Relaxed structures from a DFT study of these cases:
- Mo(CO)6 adsorbed on a full inhibitor layer of 1,2,4-triazole (bound by triazole → C2H3N3*; 2.6 per nm²) on bare Mo(110)
- the reaction Mo(CO)6 → Mo(CO)5* + CO* at a full inhibitor layer of 1,2,4-triazole (bound by triazole → C2H3N3*; 2.6 per nm²) on bare Mo(110)
- the reaction [C2H3N3]* + Mo(CO)6 → [C2H3N3]Mo(CO)5* + CO at a full inhibitor layer of 1,2,4-triazole (bound by triazole → C2H3N3*; 2.6 per nm²) on bare Mo(110)
- Mo(CO)6 adsorbed on a full inhibitor layer of 1,2,4-triazole (bound by triazole → C2H3N3*; 2.6 per nm²), less one molecule per cell, on bare Mo(110)
- the reaction Mo(CO)6 → Mo(CO)5* + CO* at a full inhibitor layer of 1,2,4-triazole (bound by triazole → C2H3N3*; 2.6 per nm²), less one molecule per cell, on bare Mo(110)

They can include metastable forms and reference structures, such as a clean host or a free molecule. Learned potentials proposed many of the starting structures, and made any amorphous part.

A slab (C14H12Mo89N12O6), relaxed in r2SCAN+rVV10 with the first 44 atoms held:
133
Lattice="12.9631 0 0 -6.1003 11.8623 0 0 0 27.5" pbc="T T F"
Mo 6.482 0 6
Mo 9.15 0.539 6
Mo 11.819 1.078 6
Mo 1.525 1.618 6
Mo 4.194 2.157 6
Mo 6.863 2.696 6
Mo 9.532 3.235 6
Mo -0.762 3.774 6
Mo 1.906 4.314 6
Mo 4.575 4.853 6
Mo 7.244 5.392 6
Mo -3.05 5.931 6
Mo -0.381 6.47 6
Mo 2.288 7.01 6
Mo 4.957 7.549 6
Mo 7.625 8.088 6
Mo -2.669 8.627 6
Mo 0 9.166 6
Mo 2.669 9.706 6
Mo 5.338 10.245 6
Mo -4.957 10.784 6
Mo -2.288 11.323 6
Mo 0 0 8.223
Mo 2.669 0.539 8.223
Mo 5.338 1.078 8.223
Mo 8.007 1.618 8.223
Mo 10.676 2.157 8.223
Mo 0.381 2.696 8.223
Mo 3.05 3.235 8.223
Mo 5.719 3.774 8.223
Mo 8.388 4.314 8.223
Mo -1.906 4.853 8.223
Mo 0.763 5.392 8.223
Mo 3.431 5.931 8.223
Mo 6.1 6.47 8.223
Mo 8.769 7.01 8.223
Mo -1.525 7.549 8.223
Mo 1.144 8.088 8.223
Mo 3.813 8.627 8.223
Mo 6.482 9.166 8.223
Mo -3.813 9.706 8.223
Mo -1.144 10.245 8.223
Mo 1.525 10.784 8.223
Mo 4.194 11.323 8.223
Mo 1.482 1.631 10.417
Mo 6.863 2.663 10.422
Mo 9.52 3.252 10.441
Mo 1.924 4.303 10.437
Mo 7.26 5.367 10.425
Mo -2.69 8.646 10.438
Mo 0.024 9.162 10.439
Mo 2.663 9.731 10.431
Mo 5.367 10.217 10.446
Mo -4.943 10.761 10.438
Mo 9.154 0.556 10.497
Mo 11.801 1.069 10.462
Mo 4.176 2.181 10.451
Mo -0.755 3.769 10.452
Mo 4.578 4.87 10.47
Mo -3.019 5.964 10.489
Mo -0.384 6.463 10.47
Mo 2.283 7.026 10.459
Mo 4.952 7.541 10.486
Mo 7.632 8.059 10.451
Mo -2.281 11.352 10.464
Mo 0.366 11.854 10.511
Mo 8.368 4.35 12.507
Mo 12.929 0.047 12.576
Mo 2.665 0.534 12.573
Mo 0.438 2.7 12.649
Mo 2.943 3.236 12.62
Mo 5.694 3.755 12.627
Mo 0.749 5.418 12.597
Mo 1.205 8.071 12.633
Mo 3.779 8.673 12.61
Mo -3.895 9.732 12.61
Mo 8.004 1.656 12.691
Mo 10.658 2.297 12.707
Mo 3.399 5.932 12.683
Mo 6.221 6.459 12.677
Mo 8.817 7.011 12.693
Mo -1.512 7.709 12.698
Mo 6.49 9.169 12.663
Mo -1.148 10.146 12.696
Mo 1.517 10.779 12.684
Mo 4.127 11.234 12.716
Mo 5.373 1.224 12.771
Mo -1.933 4.739 12.803
N -0.783 1.572 13.936
N 4.179 4.306 13.914
N -2.658 10.87 13.94
N -0.05 6.931 13.951
N 9.345 1.784 14.346
N 4.775 6.465 14.295
N 5.134 8.789 14.307
N 0.185 10.622 14.327
N -2.862 7.321 14.355
C 5.143 5.117 14.505
C 3.704 0.184 14.602
C 9.485 0.4 14.646
C 11.961 0.415 14.628
C -0.372 5.762 14.605
C 5.617 7.521 14.638
C 6.165 0.132 14.668
C -2.823 5.945 14.673
N 4.951 0.754 14.836
N 4.615 11.653 14.783
N -1.645 5.257 14.857
H 5.095 9.501 15.035
H 9.283 2.41 15.145
H -3.004 7.968 15.125
H 0.291 9.977 15.103
H 2.925 0.62 15.237
H 0.386 5.287 15.234
H 6.932 0.557 15.313
H 9.328 5.556 15.288
H 2.633 11.816 15.299
H 12.706 0.08 15.353
H 5.627 4.839 15.444
H 6.234 7.403 15.528
O 7.691 9.636 15.994
C -4.546 9.733 16.873
O -0.547 10.016 17.143
C -1.594 9.96 17.596
O 2.487 1.177 18.377
C 2.566 0.044 18.466
O -3.197 6.666 18.461
C -3.264 7.804 18.53
Mo -3.398 9.852 18.564
C 7.825 9.753 19.652
O 6.866 9.695 20.269
C -2.381 9.944 20.35
O -1.84 9.989 21.353

A slab (C14H12Mo89N12O6), relaxed in r2SCAN+rVV10 with the first 44 atoms held:
133
Lattice="12.9631 0 0 -6.1003 11.8623 0 0 0 27.5" pbc="T T F"
Mo 6.482 0 6
Mo 9.15 0.539 6
Mo 11.819 1.078 6
Mo 1.525 1.618 6
Mo 4.194 2.157 6
Mo 6.863 2.696 6
Mo 9.532 3.235 6
Mo -0.762 3.774 6
Mo 1.906 4.314 6
Mo 4.575 4.853 6
Mo 7.244 5.392 6
Mo -3.05 5.931 6
Mo -0.381 6.47 6
Mo 2.288 7.01 6
Mo 4.957 7.549 6
Mo 7.625 8.088 6
Mo -2.669 8.627 6
Mo 0 9.166 6
Mo 2.669 9.706 6
Mo 5.338 10.245 6
Mo -4.957 10.784 6
Mo -2.288 11.323 6
Mo 0 0 8.223
Mo 2.669 0.539 8.223
Mo 5.338 1.078 8.223
Mo 8.007 1.618 8.223
Mo 10.676 2.157 8.223
Mo 0.381 2.696 8.223
Mo 3.05 3.235 8.223
Mo 5.719 3.774 8.223
Mo 8.388 4.314 8.223
Mo -1.906 4.853 8.223
Mo 0.763 5.392 8.223
Mo 3.431 5.931 8.223
Mo 6.1 6.47 8.223
Mo 8.769 7.01 8.223
Mo -1.525 7.549 8.223
Mo 1.144 8.088 8.223
Mo 3.813 8.627 8.223
Mo 6.482 9.166 8.223
Mo -3.813 9.706 8.223
Mo -1.144 10.245 8.223
Mo 1.525 10.784 8.223
Mo 4.194 11.323 8.223
Mo 1.481 1.631 10.416
Mo 4.176 2.181 10.449
Mo 6.864 2.665 10.42
Mo 9.521 3.252 10.441
Mo 1.925 4.302 10.436
Mo 7.26 5.367 10.425
Mo -2.688 8.645 10.437
Mo 0.025 9.162 10.44
Mo 2.662 9.73 10.434
Mo 5.366 10.217 10.447
Mo -4.943 10.761 10.439
Mo 9.152 0.554 10.5
Mo 11.8 1.069 10.463
Mo -0.754 3.769 10.452
Mo 4.579 4.87 10.471
Mo -3.019 5.963 10.488
Mo -0.384 6.462 10.469
Mo 2.283 7.025 10.459
Mo 4.952 7.543 10.487
Mo 7.632 8.059 10.45
Mo -2.279 11.349 10.46
Mo 0.367 11.852 10.51
Mo 8.368 4.351 12.507
Mo 12.93 0.045 12.58
Mo 2.666 0.534 12.569
Mo 0.439 2.698 12.647
Mo 2.947 3.237 12.619
Mo 5.697 3.758 12.626
Mo 0.752 5.418 12.594
Mo 1.202 8.072 12.635
Mo 3.778 8.675 12.612
Mo -3.9 9.73 12.616
Mo 8.003 1.654 12.686
Mo 10.66 2.299 12.707
Mo 3.395 5.932 12.682
Mo 6.218 6.465 12.678
Mo 8.815 7.011 12.692
Mo -1.514 7.707 12.697
Mo 6.492 9.173 12.669
Mo -1.151 10.146 12.697
Mo 1.507 10.774 12.7
Mo 4.124 11.232 12.717
Mo 5.377 1.223 12.755
Mo -1.93 4.737 12.801
N -0.783 1.569 13.936
N 4.191 4.31 13.916
N -0.052 6.925 13.948
N -2.662 10.871 13.93
N 9.344 1.791 14.337
N 4.768 6.481 14.291
N 5.137 8.805 14.312
N 0.164 10.619 14.348
N -2.861 7.317 14.351
C 5.147 5.138 14.499
C 3.685 0.184 14.595
C 9.476 0.409 14.643
C 11.954 0.413 14.63
C -0.375 5.754 14.6
C 5.618 7.534 14.636
C 6.151 0.137 14.66
C -2.825 5.941 14.669
N 4.937 0.768 14.808
N 4.605 11.657 14.78
N -1.648 5.252 14.853
H 5.08 9.511 15.045
H 9.246 2.416 15.132
H -3.009 7.963 15.12
H 0.246 9.985 15.139
H 0.384 5.274 15.224
H 2.915 0.579 15.262
H 6.919 0.565 15.303
H 9.324 5.551 15.282
H 2.624 11.833 15.3
H 12.695 0.076 15.358
H 5.641 4.876 15.437
H 6.231 7.407 15.527
O 2.335 3.019 16.155
O 7.128 2.928 16.323
C 3.204 2.835 16.871
C 6.212 2.779 16.994
O -1.367 11.25 17.634
C 4.688 0.505 17.869
Mo 4.659 2.517 18.303
C 4.67 4.533 18.681
O 4.693 5.66 18.867
C 3.159 2.228 19.677
C 6.024 2.221 19.799
O 2.337 2.059 20.45
O 6.771 2.059 20.648

A slab (C14H12Mo89N12O6), relaxed in r2SCAN+rVV10 with the first 44 atoms held:
133
Lattice="12.9631 0 0 -6.1003 11.8623 0 0 0 27.5" pbc="T T F"
Mo 6.482 0 6
Mo 9.15 0.539 6
Mo 11.819 1.078 6
Mo 1.525 1.618 6
Mo 4.194 2.157 6
Mo 6.863 2.696 6
Mo 9.532 3.235 6
Mo -0.762 3.774 6
Mo 1.906 4.314 6
Mo 4.575 4.853 6
Mo 7.244 5.392 6
Mo -3.05 5.931 6
Mo -0.381 6.47 6
Mo 2.288 7.01 6
Mo 4.957 7.549 6
Mo 7.625 8.088 6
Mo -2.669 8.627 6
Mo 0 9.166 6
Mo 2.669 9.706 6
Mo 5.338 10.245 6
Mo -4.957 10.784 6
Mo -2.288 11.323 6
Mo 0 0 8.223
Mo 2.669 0.539 8.223
Mo 5.338 1.078 8.223
Mo 8.007 1.618 8.223
Mo 10.676 2.157 8.223
Mo 0.381 2.696 8.223
Mo 3.05 3.235 8.223
Mo 5.719 3.774 8.223
Mo 8.388 4.314 8.223
Mo -1.906 4.853 8.223
Mo 0.763 5.392 8.223
Mo 3.431 5.931 8.223
Mo 6.1 6.47 8.223
Mo 8.769 7.01 8.223
Mo -1.525 7.549 8.223
Mo 1.144 8.088 8.223
Mo 3.813 8.627 8.223
Mo 6.482 9.166 8.223
Mo -3.813 9.706 8.223
Mo -1.144 10.245 8.223
Mo 1.525 10.784 8.223
Mo 4.194 11.323 8.223
Mo 1.491 1.633 10.422
Mo 4.173 2.19 10.431
Mo 6.861 2.671 10.4
Mo 9.508 3.237 10.425
Mo -0.757 3.763 10.448
Mo 7.262 5.371 10.419
Mo -3.021 5.965 10.435
Mo -0.379 6.5 10.44
Mo 2.276 7.003 10.448
Mo 7.64 8.088 10.423
Mo 2.663 9.71 10.433
Mo 5.374 10.223 10.438
Mo -4.929 10.75 10.438
Mo 9.158 0.561 10.489
Mo 11.814 1.072 10.461
Mo 1.907 4.315 10.484
Mo 4.576 4.869 10.469
Mo 4.965 7.545 10.487
Mo -2.637 8.656 10.515
Mo -0.011 9.16 10.485
Mo -2.275 11.345 10.471
Mo 0.383 11.861 10.508
Mo 2.67 0.489 12.533
Mo 5.711 3.816 12.6
Mo 8.386 4.284 12.57
Mo -1.911 4.797 12.56
Mo 0.757 5.346 12.644
Mo 6.162 6.529 12.643
Mo 8.752 7.047 12.554
Mo 3.825 8.689 12.59
Mo -6.095 11.859 12.582
Mo 5.35 1.265 12.702
Mo 8.004 1.717 12.687
Mo 10.661 2.237 12.702
Mo 0.425 2.604 12.716
Mo 2.992 3.281 12.667
Mo 3.402 5.983 12.73
Mo 1.221 8.092 12.74
Mo 6.49 9.192 12.691
Mo -3.814 9.7 12.675
Mo -1.066 10.259 12.741
Mo 1.546 10.84 12.688
Mo 4.144 11.257 12.696
Mo -1.481 7.493 13.106
N 12.134 1.475 13.938
N 4.283 4.364 13.909
N -2.607 10.969 13.949
C 1.366 4.151 14.243
N 9.335 1.774 14.348
N 9.422 5.234 14.288
N 4.807 6.532 14.295
N 5.137 8.873 14.308
N 0.256 10.969 14.335
N -1.218 5.805 14.399
N -3.215 7.62 14.397
C 2.063 8.693 14.447
O 1.792 2.95 14.45
C 5.215 5.201 14.505
C 3.696 0.317 14.585
C 11.896 0.332 14.64
C 9.422 0.381 14.635
C 6.153 0.465 14.645
C 8.918 6.514 14.624
C 5.632 7.613 14.621
C -0.742 8.491 14.615
C -2.21 4.94 14.704
N 4.894 0.976 14.807
N 4.539 11.609 14.781
H -3.379 8.402 15.03
H 4.988 9.558 15.051
H 2.881 0.741 15.181
H 9.258 2.391 15.153
H 0.373 10.381 15.158
H 6.894 0.964 15.27
H 2.558 11.81 15.279
H -2.074 4.155 15.446
H 5.725 4.937 15.432
Mo 0.738 5.792 15.42
H 8.2 6.555 15.437
H 6.535 11.839 15.36
H 6.26 7.495 15.503
O 2.385 9.049 15.52
O -0.673 8.872 15.729
C 2.522 5.924 16.277
C 0.401 4.217 16.489
O 3.519 5.983 16.859
O 0.191 3.245 17.082
C 0.145 6.709 17.143
O -0.127 7.071 18.195

A slab (C14H12Mo89N12O6), relaxed in r2SCAN+rVV10 with the first 44 atoms held:
133
Lattice="12.9631 0 0 -6.1003 11.8623 0 0 0 27.5" pbc="T T F"
Mo 6.482 0 6
Mo 9.15 0.539 6
Mo 11.819 1.078 6
Mo 1.525 1.618 6
Mo 4.194 2.157 6
Mo 6.863 2.696 6
Mo 9.532 3.235 6
Mo -0.762 3.774 6
Mo 1.906 4.314 6
Mo 4.575 4.853 6
Mo 7.244 5.392 6
Mo -3.05 5.931 6
Mo -0.381 6.47 6
Mo 2.288 7.01 6
Mo 4.957 7.549 6
Mo 7.625 8.088 6
Mo -2.669 8.627 6
Mo 0 9.166 6
Mo 2.669 9.706 6
Mo 5.338 10.245 6
Mo -4.957 10.784 6
Mo -2.288 11.323 6
Mo 0 0 8.223
Mo 2.669 0.539 8.223
Mo 5.338 1.078 8.223
Mo 8.007 1.618 8.223
Mo 10.676 2.157 8.223
Mo 0.381 2.696 8.223
Mo 3.05 3.235 8.223
Mo 5.719 3.774 8.223
Mo 8.388 4.314 8.223
Mo -1.906 4.853 8.223
Mo 0.763 5.392 8.223
Mo 3.431 5.931 8.223
Mo 6.1 6.47 8.223
Mo 8.769 7.01 8.223
Mo -1.525 7.549 8.223
Mo 1.144 8.088 8.223
Mo 3.813 8.627 8.223
Mo 6.482 9.166 8.223
Mo -3.813 9.706 8.223
Mo -1.144 10.245 8.223
Mo 1.525 10.784 8.223
Mo 4.194 11.323 8.223
Mo 6.872 2.688 10.399
Mo 1.927 4.3 10.442
Mo 4.551 4.892 10.432
Mo 7.258 5.373 10.429
Mo 7.622 8.057 10.423
Mo -2.686 8.644 10.428
Mo 2.658 9.721 10.424
Mo -4.955 10.765 10.435
Mo 9.158 0.537 10.477
Mo 11.805 1.075 10.464
Mo 1.511 1.616 10.459
Mo 4.199 2.181 10.472
Mo 9.525 3.253 10.451
Mo -0.742 3.758 10.459
Mo -3.027 5.953 10.481
Mo -0.383 6.462 10.469
Mo 2.262 7.036 10.451
Mo 4.943 7.546 10.476
Mo 0.012 9.178 10.461
Mo 5.36 10.214 10.451
Mo -2.286 11.356 10.477
Mo 0.376 11.855 10.508
Mo 12.92 0.023 12.597
Mo 2.708 0.536 12.635
Mo 2.989 3.176 12.647
Mo 5.716 3.778 12.649
Mo 8.399 4.369 12.558
Mo 0.754 5.42 12.59
Mo 6.195 6.498 12.621
Mo 1.178 8.095 12.649
Mo 3.753 8.667 12.615
Mo -3.935 9.701 12.557
Mo 5.429 1.147 12.689
Mo 8.046 1.659 12.674
Mo 10.692 2.282 12.722
Mo 0.452 2.683 12.675
Mo 3.384 5.932 12.654
Mo 8.798 7.026 12.671
Mo -1.526 7.687 12.673
Mo 6.454 9.175 12.668
Mo -1.17 10.205 12.723
Mo 4.082 11.234 12.672
Mo -1.932 4.746 12.797
Mo 1.449 10.768 12.767
N -0.77 1.534 13.943
N 4.112 4.339 13.922
N -0.065 6.927 13.937
N -2.779 10.715 13.925
C 6.991 2.999 14.092
N 9.398 1.726 14.328
N 4.76 6.478 14.264
N -2.876 7.31 14.332
N 5.102 8.794 14.315
N 0.006 10.809 14.39
C 5.086 5.13 14.49
C 11.977 0.381 14.649
C -0.38 5.766 14.606
C 5.582 7.529 14.642
C 9.501 0.361 14.657
C -2.832 5.935 14.665
N 4.624 11.598 14.725
C 5.545 0.233 14.78
N -1.65 5.258 14.846
H 5.059 9.516 15.036
H 9.128 2.335 15.101
H -3.01 7.959 15.103
C -2.776 11.36 15.115
H 0.377 5.301 15.243
H 0.079 10.143 15.162
H 6.265 0.857 15.31
O 7.193 3.092 15.285
H 9.321 5.541 15.278
H 2.634 11.806 15.311
H 5.65 4.837 15.373
H 12.665 0.115 15.452
H 6.204 7.395 15.524
N 4.358 0.157 15.588
H -3.678 11.318 15.723
O 4.28 4.073 17.201
C 4.332 2.93 17.291
Mo 4.345 0.932 17.716
C 2.31 1.013 17.708
O 1.163 1.082 17.718
C 6.394 0.928 17.763
O 7.539 0.938 17.826
C -1.829 10.839 18.316
O -1.894 9.751 18.671
C 4.35 1.458 19.63
O 4.349 1.76 20.741

A slab (C13H12Mo89N12O5), relaxed in r2SCAN+rVV10 with the first 44 atoms held:
131
Lattice="12.9631 0 0 -6.1003 11.8623 0 0 0 27.5" pbc="T T F"
Mo 6.482 0 6
Mo 9.15 0.539 6
Mo 11.819 1.078 6
Mo 1.525 1.618 6
Mo 4.194 2.157 6
Mo 6.863 2.696 6
Mo 9.532 3.235 6
Mo -0.762 3.774 6
Mo 1.906 4.314 6
Mo 4.575 4.853 6
Mo 7.244 5.392 6
Mo -3.05 5.931 6
Mo -0.381 6.47 6
Mo 2.288 7.01 6
Mo 4.957 7.549 6
Mo 7.625 8.088 6
Mo -2.669 8.627 6
Mo 0 9.166 6
Mo 2.669 9.706 6
Mo 5.338 10.245 6
Mo -4.957 10.784 6
Mo -2.288 11.323 6
Mo 0 0 8.223
Mo 2.669 0.539 8.223
Mo 5.338 1.078 8.223
Mo 8.007 1.618 8.223
Mo 10.676 2.157 8.223
Mo 0.381 2.696 8.223
Mo 3.05 3.235 8.223
Mo 5.719 3.774 8.223
Mo 8.388 4.314 8.223
Mo -1.906 4.853 8.223
Mo 0.763 5.392 8.223
Mo 3.431 5.931 8.223
Mo 6.1 6.47 8.223
Mo 8.769 7.01 8.223
Mo -1.525 7.549 8.223
Mo 1.144 8.088 8.223
Mo 3.813 8.627 8.223
Mo 6.482 9.166 8.223
Mo -3.813 9.706 8.223
Mo -1.144 10.245 8.223
Mo 1.525 10.784 8.223
Mo 4.194 11.323 8.223
Mo 4.177 2.181 10.45
Mo 6.875 2.68 10.397
Mo 9.529 3.261 10.436
Mo 7.262 5.368 10.425
Mo 7.62 8.056 10.435
Mo -2.686 8.649 10.431
Mo 2.665 9.725 10.432
Mo 5.354 10.216 10.448
Mo -4.953 10.766 10.443
Mo 9.153 0.547 10.494
Mo 11.809 1.069 10.478
Mo 1.504 1.618 10.454
Mo -0.745 3.762 10.459
Mo 1.925 4.297 10.452
Mo 4.578 4.868 10.47
Mo -3.018 5.965 10.484
Mo -0.38 6.463 10.47
Mo 2.277 7.025 10.455
Mo 4.949 7.54 10.487
Mo 0.021 9.171 10.451
Mo -2.295 11.346 10.46
Mo 0.375 11.849 10.489
Mo 8.374 4.368 12.511
Mo 12.914 0.028 12.578
Mo 2.708 0.547 12.643
Mo 5.432 1.168 12.61
Mo 8.017 1.665 12.637
Mo 2.964 3.188 12.633
Mo 5.707 3.755 12.618
Mo 0.757 5.423 12.595
Mo 1.189 8.097 12.648
Mo 3.759 8.674 12.611
Mo -3.939 9.715 12.569
Mo 10.654 2.326 12.71
Mo 0.43 2.68 12.687
Mo 3.382 5.936 12.679
Mo 6.201 6.47 12.669
Mo 8.812 7.026 12.683
Mo -1.518 7.702 12.672
Mo 6.46 9.163 12.676
Mo -1.169 10.219 12.71
Mo 1.456 10.788 12.729
Mo 4.116 11.243 12.728
Mo -1.926 4.753 12.806
N 12.138 1.53 13.947
N 4.189 4.322 13.884
N -0.058 6.935 13.937
N -2.746 10.734 13.941
N 9.281 1.855 14.328
N 4.759 6.478 14.286
N -2.861 7.344 14.335
N 5.108 8.805 14.323
N 0.023 10.83 14.361
C 5.136 5.137 14.496
C 11.831 0.37 14.607
C 9.348 0.468 14.617
C -0.381 5.776 14.606
C 5.597 7.535 14.638
C 5.653 0.292 14.711
C -2.83 5.972 14.67
N 4.46 11.678 14.783
N -1.656 5.28 14.853
C -2.739 11.56 15.017
H 9.125 2.469 15.123
H -3.008 8 15.097
H 5.033 9.492 15.07
H 0.073 10.183 15.15
H 0.375 5.3 15.235
H 8.567 0.056 15.258
H 6.406 0.865 15.254
H 9.319 5.589 15.285
H 6.466 11.812 15.299
N 4.419 0.39 15.426
H 5.629 4.864 15.428
H 6.216 7.406 15.524
H -3.647 11.648 15.611
O 2.292 3.823 16.324
C 3.083 3.041 16.605
O 7.056 3.257 16.596
C 6.073 2.684 16.79
Mo 4.408 1.644 17.319
C 5.649 0.224 18.108
C 2.798 0.618 18.054
O 1.903 0.07 18.516
O 0.245 11.293 18.552
C 4.456 2.648 19.03
O 4.488 3.23 20.022

A slab (C12H9Mo89N9O6), relaxed in r2SCAN+rVV10 with the first 44 atoms held:
125
Lattice="12.9631 0 0 -6.1003 11.8623 0 0 0 27.5" pbc="T T F"
Mo 6.482 0 6
Mo 9.15 0.539 6
Mo 11.819 1.078 6
Mo 1.525 1.618 6
Mo 4.194 2.157 6
Mo 6.863 2.696 6
Mo 9.532 3.235 6
Mo -0.762 3.774 6
Mo 1.906 4.314 6
Mo 4.575 4.853 6
Mo 7.244 5.392 6
Mo -3.05 5.931 6
Mo -0.381 6.47 6
Mo 2.288 7.01 6
Mo 4.957 7.549 6
Mo 7.625 8.088 6
Mo -2.669 8.627 6
Mo 0 9.166 6
Mo 2.669 9.706 6
Mo 5.338 10.245 6
Mo -4.957 10.784 6
Mo -2.288 11.323 6
Mo 0 0 8.223
Mo 2.669 0.539 8.223
Mo 5.338 1.078 8.223
Mo 8.007 1.618 8.223
Mo 10.676 2.157 8.223
Mo 0.381 2.696 8.223
Mo 3.05 3.235 8.223
Mo 5.719 3.774 8.223
Mo 8.388 4.314 8.223
Mo -1.906 4.853 8.223
Mo 0.763 5.392 8.223
Mo 3.431 5.931 8.223
Mo 6.1 6.47 8.223
Mo 8.769 7.01 8.223
Mo -1.525 7.549 8.223
Mo 1.144 8.088 8.223
Mo 3.813 8.627 8.223
Mo 6.482 9.166 8.223
Mo -3.813 9.706 8.223
Mo -1.144 10.245 8.223
Mo 1.525 10.784 8.223
Mo 4.194 11.323 8.223
Mo 6.85 2.659 10.43
Mo 9.518 3.255 10.429
Mo -0.754 3.752 10.448
Mo 7.258 5.375 10.416
Mo 2.288 7.031 10.446
Mo -2.691 8.635 10.445
Mo 0.006 9.145 10.438
Mo 2.648 9.727 10.448
Mo 5.36 10.219 10.45
Mo -4.945 10.784 10.428
Mo -2.272 11.328 10.445
Mo 0.379 11.85 10.439
Mo 9.165 0.565 10.485
Mo 11.801 1.073 10.46
Mo 1.503 1.632 10.459
Mo 4.173 2.145 10.515
Mo 1.917 4.304 10.452
Mo 4.58 4.862 10.483
Mo -3.026 5.96 10.474
Mo -0.375 6.463 10.474
Mo 4.959 7.555 10.488
Mo 7.637 8.072 10.45
Mo 8.388 4.367 12.491
Mo 0.74 5.48 12.537
Mo 12.913 0.007 12.573
Mo 7.998 1.619 12.648
Mo 5.71 3.818 12.625
Mo 3.765 8.681 12.628
Mo -3.875 9.694 12.596
Mo -1.111 10.26 12.587
Mo 1.465 10.761 12.574
Mo 2.602 0.571 12.743
Mo 10.656 2.308 12.699
Mo 0.385 2.634 12.709
Mo 2.976 3.344 12.713
Mo 3.429 5.995 12.69
Mo 6.227 6.494 12.664
Mo 8.823 6.977 12.681
Mo -1.52 7.619 12.656
Mo 1.174 8.113 12.683
Mo 6.514 9.175 12.689
Mo 4.113 11.244 12.71
Mo 5.39 1.088 12.807
Mo -1.907 4.725 12.786
N 12.082 1.469 13.932
N 4.245 4.417 13.92
N -0.056 6.908 13.948
C -2.472 11.126 14.099
N 9.293 1.85 14.307
N 4.819 6.561 14.292
N -2.868 7.224 14.329
N 5.134 8.882 14.312
O -2.448 9.806 14.258
C 2.179 2.031 14.375
C 6.165 1.997 14.418
O 1.522 3.146 14.424
C 5.195 5.226 14.521
C 11.788 0.321 14.608
C 9.325 0.468 14.609
C -0.36 5.728 14.589
C 5.654 7.627 14.627
C -2.807 5.859 14.666
N 4.414 11.649 14.791
N -1.615 5.204 14.853
H 9.058 2.459 15.087
H -2.929 7.899 15.087
H 5.046 9.574 15.054
H 8.514 0.076 15.226
H 0.422 5.229 15.168
H 9.349 5.45 15.274
H 6.431 11.757 15.286
Mo 3.524 0.892 15.392
O 6.613 2.507 15.39
H 5.69 4.944 15.451
H 6.28 7.517 15.511
C 5.086 0.028 16.414
C -3.855 11.812 16.525
C 3.701 2.549 16.574
O -0.133 11.403 16.961
O -4.67 11.206 17.083
O 3.787 3.52 17.178

A slab (C12H9Mo89N9O6), relaxed in r2SCAN+rVV10 with the first 44 atoms held:
125
Lattice="12.9631 0 0 -6.1003 11.8623 0 0 0 27.5" pbc="T T F"
Mo 6.482 0 6
Mo 9.15 0.539 6
Mo 11.819 1.078 6
Mo 1.525 1.618 6
Mo 4.194 2.157 6
Mo 6.863 2.696 6
Mo 9.532 3.235 6
Mo -0.762 3.774 6
Mo 1.906 4.314 6
Mo 4.575 4.853 6
Mo 7.244 5.392 6
Mo -3.05 5.931 6
Mo -0.381 6.47 6
Mo 2.288 7.01 6
Mo 4.957 7.549 6
Mo 7.625 8.088 6
Mo -2.669 8.627 6
Mo 0 9.166 6
Mo 2.669 9.706 6
Mo 5.338 10.245 6
Mo -4.957 10.784 6
Mo -2.288 11.323 6
Mo 0 0 8.223
Mo 2.669 0.539 8.223
Mo 5.338 1.078 8.223
Mo 8.007 1.618 8.223
Mo 10.676 2.157 8.223
Mo 0.381 2.696 8.223
Mo 3.05 3.235 8.223
Mo 5.719 3.774 8.223
Mo 8.388 4.314 8.223
Mo -1.906 4.853 8.223
Mo 0.763 5.392 8.223
Mo 3.431 5.931 8.223
Mo 6.1 6.47 8.223
Mo 8.769 7.01 8.223
Mo -1.525 7.549 8.223
Mo 1.144 8.088 8.223
Mo 3.813 8.627 8.223
Mo 6.482 9.166 8.223
Mo -3.813 9.706 8.223
Mo -1.144 10.245 8.223
Mo 1.525 10.784 8.223
Mo 4.194 11.323 8.223
Mo 6.51 0.006 10.425
Mo 11.798 1.078 10.447
Mo 4.182 2.202 10.448
Mo 1.923 4.312 10.41
Mo 7.246 5.366 10.444
Mo 2.26 7.039 10.434
Mo 7.634 8.062 10.443
Mo -2.688 8.639 10.422
Mo 2.676 9.699 10.399
Mo -4.964 10.758 10.434
Mo 9.164 0.551 10.484
Mo 1.502 1.598 10.48
Mo 6.864 2.69 10.484
Mo 9.501 3.236 10.484
Mo -0.753 3.758 10.455
Mo 4.554 4.887 10.452
Mo -3.033 5.938 10.501
Mo -0.385 6.463 10.466
Mo 4.957 7.553 10.482
Mo -0.01 9.171 10.46
Mo 5.366 10.223 10.461
Mo -2.287 11.327 10.453
Mo -3.839 9.752 12.529
Mo 1.514 10.765 12.547
Mo 5.174 1.074 12.573
Mo 0.437 2.721 12.599
Mo 0.757 5.426 12.575
Mo 3.387 5.927 12.646
Mo 6.206 6.505 12.634
Mo 1.201 8.054 12.633
Mo 3.765 8.673 12.608
Mo 4.098 11.246 12.627
Mo 12.855 0.037 12.655
Mo 2.537 0.456 12.656
Mo 10.658 2.238 12.715
Mo 3.001 3.228 12.688
Mo 8.435 4.404 12.679
Mo 8.825 7.007 12.676
Mo -1.531 7.739 12.695
Mo 6.49 9.172 12.671
Mo -1.132 10.19 12.675
Mo 5.758 3.814 12.772
Mo -1.914 4.753 12.788
Mo 7.949 1.573 12.938
N -0.72 1.692 13.937
N 4.139 4.467 13.936
N -0.048 6.952 13.921
C 6.572 0.15 14.001
C 3.929 1.614 14.089
C 7.257 3.284 14.226
N 4.761 6.617 14.233
N 5.118 8.925 14.3
O 0.279 10.694 14.275
N 9.521 1.617 14.395
O 2.691 1.764 14.439
N -2.84 7.367 14.353
C 5.112 5.279 14.497
C -0.354 5.778 14.573
C 5.613 7.663 14.596
O 8.128 4.076 14.747
C -2.777 6.013 14.73
C 9.856 0.286 14.772
C 12.241 0.597 14.752
N -1.626 5.304 14.857
H 5.159 9.663 15.007
N 5.008 11.712 14.995
H -3.026 8.029 15.1
Mo 5.902 1.803 15.22
H 9.47 2.292 15.161
H 0.41 5.3 15.193
H 9.366 5.613 15.313
H 2.984 11.574 15.283
H 0.12 0.401 15.412
H 5.631 5.036 15.426
H 6.231 7.514 15.48
C 4.659 2.923 16.349
C 5.307 0.286 16.38
C 7.328 2.025 16.607
O 3.878 3.454 17.003
O -1.097 11.262 17.043
O 8.136 2.159 17.415
